Relaxed structures: YZr3Al8

In YZr3Al8, every Zr atom was replaced by Ti, Nb or Ta. Each began in the structure of YZr3Al8, and the atoms and the lattice relaxed within its symmetry.

YZr3Al8 (R3m), relaxed in LDA (VASP):
{"group": "R3m", "cell": {"a": 5.297, "c": 26.007}, "sites": [["Al", "3a", 0, 0, 0.1872], ["Al", "3a", 0, 0, 0.6877], ["Al", "9b", 0.0017, 0.5008, 0.4388], ["Al", "9b", 0.1671, 0.3342, 0.2691], ["Y", "3a", 0, 0, 0.9999], ["Zr", "3a", 0, 0, 0.3768], ["Zr", "3a", 0, 0, 0.4995], ["Zr", "3a", 0, 0, 0.8738]]}

YZr3Al8 (R3m), relaxed in SOGGA (VASP):
{"group": "R3m", "cell": {"a": 5.328, "c": 26.153}, "sites": [["Al", "3a", 0, 0, 0.1872], ["Al", "3a", 0, 0, 0.6877], ["Al", "9b", 0.0017, 0.5008, 0.4387], ["Al", "9b", 0.1671, 0.3342, 0.2692], ["Y", "3a", 0, 0, 0.9999], ["Zr", "3a", 0, 0, 0.3767], ["Zr", "3a", 0, 0, 0.4995], ["Zr", "3a", 0, 0, 0.8738]]}

YZr3Al8 (R3m), relaxed in r2SCAN+SOC (our DFT code):
{"group": "R3m", "cell": {"a": 5.361, "c": 26.329}, "sites": [["Al", "3a", 0, 0, 0.3122], ["Al", "3a", 0, 0, 0.8128], ["Al", "9b", 0.0008, 0.5004, 0.0643], ["Al", "9b", 0.1676, 0.3351, 0.8945], ["Y", "3a", 0, 0, 0.0001], ["Zr", "3a", 0, 0, 0.1262], ["Zr", "3a", 0, 0, 0.5006], ["Zr", "3a", 0, 0, 0.6231]]}

YZr3Al8 (R3m), relaxed in optB88-vdW (SIESTA):
{"group": "R3m", "cell": {"a": 5.396, "c": 26.494}, "sites": [["Al", "3a", 0, 0, 0.3123], ["Al", "3a", 0, 0, 0.8128], ["Al", "9b", 0.0007, 0.5003, 0.0641], ["Al", "9b", 0.1674, 0.3348, 0.8947], ["Y", "3a", 0, 0, 0.0001], ["Zr", "3a", 0, 0, 0.1264], ["Zr", "3a", 0, 0, 0.5006], ["Zr", "3a", 0, 0, 0.623]]}

YTi3Al8 (R3m), relaxed in PBEsol (our DFT code):
{"group": "R3m", "cell": {"a": 5.21, "c": 25.691}, "sites": [["Al", "3a", 0, 0, 0.1869], ["Al", "3a", 0, 0, 0.6879], ["Al", "9b", 0.0026, 0.5013, 0.4396], ["Al", "9b", 0.1677, 0.3355, 0.2675], ["Ti", "3a", 0, 0, 0.3808], ["Ti", "3a", 0, 0, 0.4984], ["Ti", "3a", 0, 0, 0.873], ["Y", "3a", 0, 0, 0.0003]]}

YTi3Al8 (R3m), relaxed in LDA (VASP):
{"group": "R3m", "cell": {"a": 5.168, "c": 25.489}, "sites": [["Al", "3a", 0, 0, 0.3121], ["Al", "3a", 0, 0, 0.8131], ["Al", "9b", 0.0022, 0.5011, 0.0659], ["Al", "9b", 0.168, 0.336, 0.8937], ["Ti", "3a", 0, 0, 0.1269], ["Ti", "3a", 0, 0, 0.5017], ["Ti", "3a", 0, 0, 0.6192], ["Y", "3a", 0, 0, 0.9997]]}

YTi3Al8 (R3m), relaxed in SOGGA (VASP):
{"group": "R3m", "cell": {"a": 5.204, "c": 25.646}, "sites": [["Al", "3a", 0, 0, 0.1869], ["Al", "3a", 0, 0, 0.6879], ["Al", "9b", 0.0026, 0.5013, 0.4396], ["Al", "9b", 0.1677, 0.3354, 0.2676], ["Ti", "3a", 0, 0, 0.3803], ["Ti", "3a", 0, 0, 0.4985], ["Ti", "3a", 0, 0, 0.8731], ["Y", "3a", 0, 0, 0.0002]]}

YTi3Al8 (R3m), relaxed in r2SCAN+SOC (our DFT code):
{"group": "R3m", "cell": {"a": 5.228, "c": 25.787}, "sites": [["Al", "3a", 0, 0, 0.1869], ["Al", "3a", 0, 0, 0.6879], ["Al", "9b", 0.0027, 0.5013, 0.4397], ["Al", "9b", 0.1677, 0.3355, 0.2674], ["Ti", "3a", 0, 0, 0.3809], ["Ti", "3a", 0, 0, 0.4985], ["Ti", "3a", 0, 0, 0.8729], ["Y", "3a", 0, 0, 0.0003]]}

YTi3Al8 (R3m), relaxed in HSE06 (our DFT code):
{"group": "R3m", "cell": {"a": 5.223, "c": 25.782}, "sites": [["Al", "3a", 0, 0, 0.3121], ["Al", "3a", 0, 0, 0.8132], ["Al", "9b", 0.0022, 0.5011, 0.0662], ["Al", "9b", 0.1681, 0.3362, 0.8936], ["Ti", "3a", 0, 0, 0.1272], ["Ti", "3a", 0, 0, 0.5018], ["Ti", "3a", 0, 0, 0.6181], ["Y", "3a", 0, 0, 0.9998]]}

YNb3Al8 (R3m), relaxed in PBEsol (our DFT code):
{"group": "R3m", "cell": {"a": 5.19, "c": 25.61}, "sites": [["Al", "3a", 0, 0, 0.3122], ["Al", "3a", 0, 0, 0.8135], ["Al", "9b", 0.0019, 0.501, 0.0658], ["Al", "9b", 0.1676, 0.3352, 0.8942], ["Nb", "3a", 0, 0, 0.1275], ["Nb", "3a", 0, 0, 0.5019], ["Nb", "3a", 0, 0, 0.6171], ["Y", "3a", 0, 0, 0.9996]]}

YNb3Al8 (R3m), relaxed in LDA (VASP):
{"group": "R3m", "cell": {"a": 5.159, "c": 25.445}, "sites": [["Al", "3a", 0, 0, 0.1866], ["Al", "3a", 0, 0, 0.6878], ["Al", "9b", 0.0017, 0.5009, 0.4391], ["Al", "9b", 0.1676, 0.3351, 0.2677], ["Nb", "3a", 0, 0, 0.3825], ["Nb", "3a", 0, 0, 0.4982], ["Nb", "3a", 0, 0, 0.8726], ["Y", "3a", 0, 0, 0.0004]]}

YNb3Al8 (R3m), relaxed in SOGGA (VASP):
{"group": "R3m", "cell": {"a": 5.182, "c": 25.55}, "sites": [["Al", "3a", 0, 0, 0.3122], ["Al", "3a", 0, 0, 0.8134], ["Al", "9b", 0.0019, 0.5009, 0.0656], ["Al", "9b", 0.1676, 0.3352, 0.8942], ["Nb", "3a", 0, 0, 0.1275], ["Nb", "3a", 0, 0, 0.5018], ["Nb", "3a", 0, 0, 0.6175], ["Y", "3a", 0, 0, 0.9996]]}

YNb3Al8 (R3m), relaxed in r2SCAN+SOC (our DFT code):
{"group": "R3m", "cell": {"a": 5.212, "c": 25.72}, "sites": [["Al", "3a", 0, 0, 0.1865], ["Al", "3a", 0, 0, 0.6878], ["Al", "9b", 0.0018, 0.5009, 0.4392], ["Al", "9b", 0.1676, 0.3353, 0.2675], ["Nb", "3a", 0, 0, 0.383], ["Nb", "3a", 0, 0, 0.4981], ["Nb", "3a", 0, 0, 0.8725], ["Y", "3a", 0, 0, 0.0004]]}

YNb3Al8 (R3m), relaxed in HSE06 (our DFT code):
{"group": "R3m", "cell": {"a": 5.202, "c": 25.708}, "sites": [["Al", "3a", 0, 0, 0.1864], ["Al", "3a", 0, 0, 0.6878], ["Al", "9b", 0.0016, 0.5008, 0.4393], ["Al", "9b", 0.1676, 0.3353, 0.2672], ["Nb", "3a", 0, 0, 0.3841], ["Nb", "3a", 0, 0, 0.4977], ["Nb", "3a", 0, 0, 0.8727], ["Y", "3a", 0, 0, 0.0005]]}

YTa3Al8 (R3m), relaxed in PBEsol (our DFT code):
{"group": "R3m", "cell": {"a": 5.169, "c": 25.621}, "sites": [["Al", "3a", 0, 0, 0.3121], ["Al", "3a", 0, 0, 0.8136], ["Al", "9b", 0.0018, 0.5009, 0.066], ["Al", "9b", 0.1676, 0.3353, 0.8942], ["Ta", "3a", 0, 0, 0.1279], ["Ta", "3a", 0, 0, 0.5016], ["Ta", "3a", 0, 0, 0.6162], ["Y", "3a", 0, 0, 0.9996]]}

YTa3Al8 (R3m), relaxed in LDA (VASP):
{"group": "R3m", "cell": {"a": 5.135, "c": 25.441}, "sites": [["Al", "3a", 0, 0, 0.1865], ["Al", "3a", 0, 0, 0.6879], ["Al", "9b", 0.0019, 0.5009, 0.4391], ["Al", "9b", 0.1675, 0.3351, 0.2674], ["Ta", "3a", 0, 0, 0.3836], ["Ta", "3a", 0, 0, 0.4984], ["Ta", "3a", 0, 0, 0.8721], ["Y", "3a", 0, 0, 0.0005]]}

YTa3Al8 (R3m), relaxed in SOGGA (VASP):
{"group": "R3m", "cell": {"a": 5.164, "c": 25.563}, "sites": [["Al", "3a", 0, 0, 0.1865], ["Al", "3a", 0, 0, 0.6879], ["Al", "9b", 0.0019, 0.5009, 0.4391], ["Al", "9b", 0.1675, 0.335, 0.2675], ["Ta", "3a", 0, 0, 0.3832], ["Ta", "3a", 0, 0, 0.4984], ["Ta", "3a", 0, 0, 0.8721], ["Y", "3a", 0, 0, 0.0004]]}

YTa3Al8 (R3m), relaxed in r2SCAN+SOC (our DFT code):
{"group": "R3m", "cell": {"a": 5.183, "c": 25.719}, "sites": [["Al", "3a", 0, 0, 0.312], ["Al", "3a", 0, 0, 0.8136], ["Al", "9b", 0.0018, 0.5009, 0.0662], ["Al", "9b", 0.1676, 0.3353, 0.8941], ["Ta", "3a", 0, 0, 0.1279], ["Ta", "3a", 0, 0, 0.5016], ["Ta", "3a", 0, 0, 0.616], ["Y", "3a", 0, 0, 0.9996]]}

YTa3Al8 (R3m), relaxed in HSE06 (our DFT code):
{"group": "R3m", "cell": {"a": 5.181, "c": 25.76}, "sites": [["Al", "3a", 0, 0, 0.1863], ["Al", "3a", 0, 0, 0.688], ["Al", "9b", 0.0016, 0.5008, 0.4392], ["Al", "9b", 0.1675, 0.3351, 0.267], ["Ta", "3a", 0, 0, 0.3848], ["Ta", "3a", 0, 0, 0.4982], ["Ta", "3a", 0, 0, 0.8723], ["Y", "3a", 0, 0, 0.0005]]}

YTa3Al8 (R3m), relaxed in optB88-vdW (SIESTA):
{"group": "R3m", "cell": {"a": 5.23, "c": 25.915}, "sites": [["Al", "3a", 0, 0, 0.1864], ["Al", "3a", 0, 0, 0.6878], ["Al", "9b", 0.0019, 0.5009, 0.4391], ["Al", "9b", 0.1675, 0.335, 0.2673], ["Ta", "3a", 0, 0, 0.3846], ["Ta", "3a", 0, 0, 0.4981], ["Ta", "3a", 0, 0, 0.872], ["Y", "3a", 0, 0, 0.0005]]}

YTa3Al8 (R3m), held on the lattice of YZr3Al8, relaxed in r2SCAN (our DFT code):
{"group": "R3m", "cell": {"a": 5.361, "c": 26.33}, "sites": [["Al", "3a", 0, 0, 0.1861], ["Al", "3a", 0, 0, 0.6881], ["Al", "9b", 0.0029, 0.5014, 0.4397], ["Al", "9b", 0.1681, 0.3362, 0.2657], ["Ta", "3a", 0, 0, 0.3878], ["Ta", "3a", 0, 0, 0.4974], ["Ta", "3a", 0, 0, 0.8721], ["Y", "3a", 0, 0, 0.0006]]}

YTa3Al8 (R3m), held on the lattice of YZr3Al8, relaxed in PBEsol (our DFT code):
{"group": "R3m", "cell": {"a": 5.334, "c": 26.188}, "sites": [["Al", "3a", 0, 0, 0.312], ["Al", "3a", 0, 0, 0.8138], ["Al", "9b", 0.0028, 0.5014, 0.0673], ["Al", "9b", 0.1681, 0.3362, 0.8937], ["Ta", "3a", 0, 0, 0.1279], ["Ta", "3a", 0, 0, 0.5026], ["Ta", "3a", 0, 0, 0.6127], ["Y", "3a", 0, 0, 0.9994]]}

YTa3Al8 (R3m), held on the lattice of YZr3Al8, relaxed in LDA (VASP):
{"group": "R3m", "cell": {"a": 5.297, "c": 26.007}, "sites": [["Al", "3a", 0, 0, 0.312], ["Al", "3a", 0, 0, 0.8138], ["Al", "9b", 0.0028, 0.5014, 0.0672], ["Al", "9b", 0.1681, 0.3361, 0.8938], ["Ta", "3a", 0, 0, 0.1279], ["Ta", "3a", 0, 0, 0.5025], ["Ta", "3a", 0, 0, 0.6129], ["Y", "3a", 0, 0, 0.9993]]}

YTa3Al8 (R3m), held on the lattice of YZr3Al8, relaxed in SOGGA (VASP):
{"group": "R3m", "cell": {"a": 5.328, "c": 26.154}, "sites": [["Al", "3a", 0, 0, 0.312], ["Al", "3a", 0, 0, 0.8138], ["Al", "9b", 0.0026, 0.5013, 0.0671], ["Al", "9b", 0.168, 0.3361, 0.8938], ["Ta", "3a", 0, 0, 0.128], ["Ta", "3a", 0, 0, 0.5025], ["Ta", "3a", 0, 0, 0.6134], ["Y", "3a", 0, 0, 0.9994]]}

YTa3Al8 (R3m), held on the lattice of YZr3Al8, relaxed in r2SCAN+SOC (our DFT code):
{"group": "R3m", "cell": {"a": 5.361, "c": 26.329}, "sites": [["Al", "3a", 0, 0, 0.3119], ["Al", "3a", 0, 0, 0.8139], ["Al", "9b", 0.0028, 0.5014, 0.0676], ["Al", "9b", 0.1681, 0.3362, 0.8936], ["Ta", "3a", 0, 0, 0.1279], ["Ta", "3a", 0, 0, 0.5025], ["Ta", "3a", 0, 0, 0.6122], ["Y", "3a", 0, 0, 0.9994]]}

YTa3Al8 (R3m), held on the lattice of YZr3Al8, relaxed in HSE06 (our DFT code):
{"group": "R3m", "cell": {"a": 5.357, "c": 26.332}, "sites": [["Al", "3a", 0, 0, 0.312], ["Al", "3a", 0, 0, 0.814], ["Al", "9b", 0.0026, 0.5013, 0.0678], ["Al", "9b", 0.168, 0.336, 0.8936], ["Ta", "3a", 0, 0, 0.1277], ["Ta", "3a", 0, 0, 0.5028], ["Ta", "3a", 0, 0, 0.6115], ["Y", "3a", 0, 0, 0.9994]]}
